Relaxed surfaces of TaAgAu2Se4 (P-42m)

Miller indices refer to the conventional cell with roughly a = 6.0 Å, c = 6.2 Å. A slab's termination, or an adsorbate's site, needn't be the most stable one. Unless it was free, the lattice is the bulk crystal's, which may come from another functional.

A (001) slab (6 Ag, 12 Au, 24 Se and 6 Ta atoms), relaxed in r2SCAN+rVV10:
48
Lattice="8.4724 0 0 0 8.4724 0 0 0 33.4899" pbc="T T F"
Ag 0 0 7.686
Se 4.236 2.337 8.983
Se 4.236 6.135 8.983
Se 0 2.062 9.144
Se 0 6.41 9.144
Au 2.218 2.066 10.528
Au 6.255 2.066 10.528
Ta 4.236 4.236 10.534
Au 2.218 6.407 10.528
Au 6.255 6.407 10.528
Ta 0 0 10.601
Se 2.034 0 12.029
Se 6.438 0 12.029
Se 2.199 4.236 11.989
Se 6.274 4.236 11.989
Ag 4.236 4.236 13.621
Ag 0 0 13.662
Se 0 2.024 15.296
Se 4.236 2.213 15.27
Se 4.236 6.259 15.27
Se 0 6.448 15.296
Au 2.132 2.105 16.745
Au 6.341 2.105 16.745
Ta 4.236 4.236 16.731
Au 2.132 6.368 16.745
Au 6.341 6.368 16.745
Ta 0 0 16.759
Se 2.023 0 18.22
Se 6.449 0 18.22
Se 2.212 4.236 18.194
Se 6.26 4.236 18.194
Ag 4.236 4.236 19.828
Ag 0 0 19.868
Se 0 2.038 21.501
Se 4.236 2.202 21.46
Se 4.236 6.27 21.46
Se 0 6.435 21.501
Ta 4.236 4.236 22.889
Ta 0 0 22.956
Au 2.171 2.019 22.962
Au 6.302 2.019 22.962
Au 2.171 6.454 22.962
Au 6.302 6.454 22.962
Se 2.174 4.236 24.346
Se 6.298 4.236 24.346
Se 1.899 0 24.507
Se 6.573 0 24.507
Ag 4.236 4.236 25.804

A (001) slab (3 Ag, 6 Au, 12 Se and 3 Ta atoms), relaxed in r2SCAN+rVV10 with the first 11 atoms held:
24
Lattice="5.9909 0 0 0 5.9909 0 0 0 31.8531" pbc="T T F"
Ag 0 0 12.01
Se 4.559 1.432 13.647
Se 1.432 4.559 13.647
Ta 0 0 15.108
Au 2.995 0 15.108
Au 0 2.995 15.108
Se 1.432 1.432 16.57
Se 4.559 4.559 16.57
Ag 0 0 18.206
Se 4.559 1.432 19.843
Se 1.432 4.559 19.843
Se 4.668 1.323 7.404
Se 1.323 4.668 7.404
Au 2.995 0 8.834
Au 0 2.995 8.834
Ta 0 0 8.959
Se 1.445 1.445 10.39
Se 4.545 4.545 10.39
Ta 0 0 21.287
Au 2.995 0 21.292
Au 0 2.995 21.292
Se 1.445 1.445 22.79
Se 4.546 4.546 22.79
Ag 0 0 24.298

A (100) slab (6 Ag, 12 Au, 24 Se and 6 Ta atoms), relaxed in r2SCAN+rVV10:
48
Lattice="8.6191 0 0 0.2909 8.6142 0 0 0 32.8727" pbc="T T F"
Au 0 0 7.783
Se 4.409 2.405 8.896
Se 4.501 6.21 8.896
Se 8.686 2.113 9.064
Se 0.224 6.501 9.064
Ag 2.332 2.103 10.418
Au 6.454 2.103 10.401
Ta 4.455 4.307 10.421
Au 2.456 6.512 10.401
Ag 6.578 6.512 10.418
Ta 0 0 10.519
Se 2.395 4.323 11.848
Se 6.515 4.292 11.848
Se 6.563 0.02 11.904
Se 2.347 8.594 11.904
Au 4.455 4.307 13.408
Au 0 0 13.464
Se 8.67 2.043 15.029
Se 4.394 2.262 14.979
Se 4.516 6.352 14.979
Se 0.24 6.571 15.029
Ag 2.242 2.138 16.436
Au 6.505 2.122 16.436
Ta 4.455 4.307 16.409
Au 2.405 6.492 16.436
Ag 6.668 6.476 16.436
Ta 0 0 16.463
Se 2.411 4.326 17.844
Se 6.499 4.289 17.844
Se 6.573 0.009 17.894
Se 2.337 8.606 17.894
Au 4.455 4.307 19.408
Au 0 0 19.464
Se 8.673 2.06 21.025
Se 4.406 2.252 20.968
Se 4.504 6.362 20.968
Se 0.237 6.554 21.025
Ta 4.455 4.307 22.354
Ta 0 0 22.451
Ag 2.275 2.047 22.454
Au 6.483 2.072 22.472
Au 2.427 6.542 22.472
Ag 6.635 6.567 22.454
Se 2.341 4.311 23.808
Se 6.569 4.303 23.808
Se 6.716 0.018 23.976
Se 2.194 8.596 23.976
Au 4.455 4.307 25.09

A (110) slab (3 Ag, 6 Au, 12 Se and 3 Ta atoms), relaxed in r2SCAN+rVV10:
24
Lattice="6.1966 0 0 0 8.4724 0 0 0 27.6086" pbc="T T F"
Se 1.388 4.149 7.532
Au 0.122 6.259 7.782
Se 4.819 2.268 9.407
Ag 3.094 4.235 9.51
Ta 6.188 4.257 9.609
Se 4.679 6.362 9.649
Au 6.08 2.104 11.62
Se 1.479 4.2 11.604
Au 0.066 6.334 11.715
Se 1.444 0.037 11.785
Ag 3.091 0.005 13.804
Ta 6.186 0.033 13.804
Se 4.712 2.043 13.804
Se 4.75 6.462 13.804
Se 1.444 0.037 15.823
Au 0.066 6.334 15.894
Au 6.08 2.104 15.988
Se 1.479 4.2 16.005
Ta 6.188 4.257 18
Se 4.679 6.362 17.959
Ag 3.094 4.235 18.098
Se 4.819 2.268 18.201
Au 0.122 6.259 19.826
Se 1.388 4.149 20.076
